Relaxed structures: Pm-3m Ca3BiN(110) on Pn-3m Ag2O(110)

1 cell of Ca3BiN(110) on 1 of Ag2O(110), with [001] along [001]; the film is strained by −3.0% and −3.0% in the plane and +1.4% along its normal. The learned potential PET-MAD placed the film on the substrate, for up to three pairs of terminations. DFT then relaxed up to 6 Å on each side of the interface, with the rest of the substrate held and the rest of the film rigid, and the same atoms of each slab alone.

The interface (28 Ag, 7 Bi, 21 Ca, 7 N and 14 O atoms), relaxed in r2SCAN+rVV10:
77
Lattice="4.7286 0 0 0 6.6872 0 0 0 60.48" pbc="T T F"
Ag 2.149 0.013 7.187
O 0.094 0.017 7.856
O 2.53 3.36 7.943
Ag 3.848 1.828 8.132
Ag 3.861 4.883 8.12
Ag 1.35 3.36 9.602
Ag 1.008 0.007 9.767
O 0.085 3.356 11.249
O 2.38 0.013 11.333
Ag 3.593 1.687 11.304
Ag 3.591 5.024 11.311
Ag 1.182 0 12.986
Ag 1.182 3.344 12.986
O 0 0 14.658
Ag 3.546 1.672 14.658
O 2.364 3.344 14.658
Ag 3.546 5.015 14.658
Ag 1.182 0 16.329
Ag 1.182 3.344 16.329
O 2.364 0 18.001
Ag 3.546 1.672 18.001
O 0 3.344 18.001
Ag 3.546 5.015 18.001
Ag 1.182 0 19.673
Ag 1.182 3.344 19.673
O 0 0 21.345
Ag 3.546 1.672 21.345
O 2.364 3.344 21.345
Ag 3.546 5.015 21.345
Ag 1.182 0 23.017
Ag 1.182 3.344 23.017
Ag 3.728 1.671 24.428
O 2.477 6.667 24.602
Ag 3.676 4.992 24.718
O 0.199 3.355 24.847
Ag 1.17 0.139 26.213
Ag 1.447 3.831 26.488
Ag 3.202 1.771 27.14
Ag 3.392 5.498 27.745
O 0.119 0.501 27.947
O 2.528 3.54 28.402
Ca 0.677 2.357 29.174
Ag 0.598 5.826 29.767
Ca 2.906 4.068 30.651
Bi 2.896 0.678 31.027
N 0.531 3.947 31.009
Ca 0.523 2.345 32.691
Ca 0.528 5.644 32.739
N 0.523 0.648 34.482
Ca 2.887 0.659 34.452
Bi 2.888 3.988 34.491
Ca 0.523 2.323 36.211
Ca 0.523 5.667 36.211
Bi 2.888 0.651 37.96
N 0.523 3.995 37.96
Ca 2.888 3.995 37.96
Ca 0.523 2.323 39.709
Ca 0.523 5.667 39.709
N 0.523 0.651 41.458
Ca 2.888 0.651 41.458
Bi 2.888 3.995 41.458
Ca 0.523 2.323 43.207
Ca 0.523 5.667 43.207
Bi 2.888 0.651 44.956
N 0.523 3.995 44.956
Ca 2.888 3.995 44.956
Ca 0.523 2.323 46.706
Ca 0.523 5.667 46.706
N 0.522 0.647 48.417
Ca 2.888 0.641 48.44
Bi 2.887 4.035 48.419
Ca 0.524 2.401 50.07
Ca 0.525 5.733 50.304
Bi 2.889 0.727 51.857
N 0.522 3.844 51.932
Ca 2.888 4.186 52.024
Ca 0.523 2.127 53.297

The strained slab of Pm-3m Ca3BiN(110) alone (7 Bi, 21 Ca and 7 N atoms), relaxed in r2SCAN+rVV10:
35
Lattice="4.7286 0 0 0 6.6872 0 0 0 38.4" pbc="T T F"
Ca 0.526 2.087 7.368
Ca 2.891 4.164 8.648
N 0.526 3.816 8.724
Bi 2.891 0.712 8.784
Ca 0.526 5.726 10.354
Ca 0.526 2.387 10.582
N 0.526 0.637 12.215
Ca 2.891 0.636 12.222
Bi 2.891 4.027 12.205
Ca 0.526 2.314 13.953
Ca 0.526 5.658 13.953
Bi 2.891 0.643 15.702
N 0.526 3.986 15.702
Ca 2.891 3.986 15.702
Ca 0.526 2.314 17.451
Ca 0.526 5.658 17.451
N 0.526 0.643 19.2
Ca 2.891 0.643 19.2
Bi 2.891 3.986 19.2
Ca 0.526 2.314 20.949
Ca 0.526 5.658 20.949
Bi 2.891 0.643 22.698
N 0.526 3.986 22.698
Ca 2.891 3.986 22.698
Ca 0.526 2.314 24.448
Ca 0.526 5.658 24.448
N 0.525 0.638 26.159
Ca 2.891 0.632 26.182
Bi 2.889 4.026 26.161
Ca 0.527 2.392 27.812
Ca 0.528 5.724 28.046
Bi 2.892 0.718 29.599
N 0.525 3.835 29.674
Ca 2.891 4.178 29.766
Ca 0.526 2.118 31.039
